Relaxed structures from a DFT study of the recoil ejection of MoO from the surface of a monolayer of MoS2, then modified (S replaced by O: 2.9 per nm²); 1 Mo-O and 2 O-Mo bonds to the surface and whose Mo lies 1.66 Å below the highest atom

They can include metastable forms, forms that only their symmetry keeps from distorting, and reference structures, such as a clean host or a free molecule. Many lattices were held, and may come from another functional. Learned potentials proposed many of the starting structures, and made any amorphous part.

A slab (16 Mo, 4 O and 28 S atoms), relaxed in r2SCAN:
48
Lattice="12.6927 0 0 -6.3464 10.9922 0 0 0 17.1" pbc="T T F"
S 1.583 0.92 1.906
S 6.349 3.68 1.893
S 9.523 3.677 1.902
S 0.007 9.156 1.918
S 4.759 0.916 2.008
S 7.943 0.907 2.015
S 11.102 0.923 2.034
S -0.011 3.674 2.044
S 3.181 3.673 2.041
S -1.571 6.401 2.045
S 7.932 6.398 2.033
S -3.179 9.165 2.032
S 1.576 6.414 2.061
S 4.755 6.404 2.062
S 3.164 9.169 2.06
S 6.353 9.158 2.058
Mo 3.126 1.798 3.543
Mo 6.351 1.9 3.524
Mo 9.513 1.906 3.543
Mo 7.936 4.509 3.502
Mo -1.529 10.054 3.542
Mo 0.051 1.808 3.552
Mo -1.651 4.545 3.566
Mo 4.829 4.534 3.564
Mo 1.581 4.581 3.612
Mo -3.172 7.317 3.594
Mo 3.166 7.327 3.62
Mo 6.358 7.313 3.614
Mo -0.006 7.393 3.572
Mo 1.521 10.064 3.565
Mo 4.752 10.092 3.61
Mo -4.749 10.15 3.558
O 1.594 0.925 4.64
O 6.395 3.648 4.625
O 9.469 3.66 4.637
O -0.013 9.178 4.653
S 4.774 0.922 5.1
S 7.907 0.979 5.116
S 11.109 0.974 5.13
S -0.03 3.626 5.142
S 3.203 3.611 5.138
S 7.947 6.304 5.132
S -1.589 6.405 5.144
S -3.146 9.202 5.128
S 1.55 6.443 5.162
S 4.784 6.357 5.159
S 3.118 9.185 5.159
S 6.383 9.202 5.152
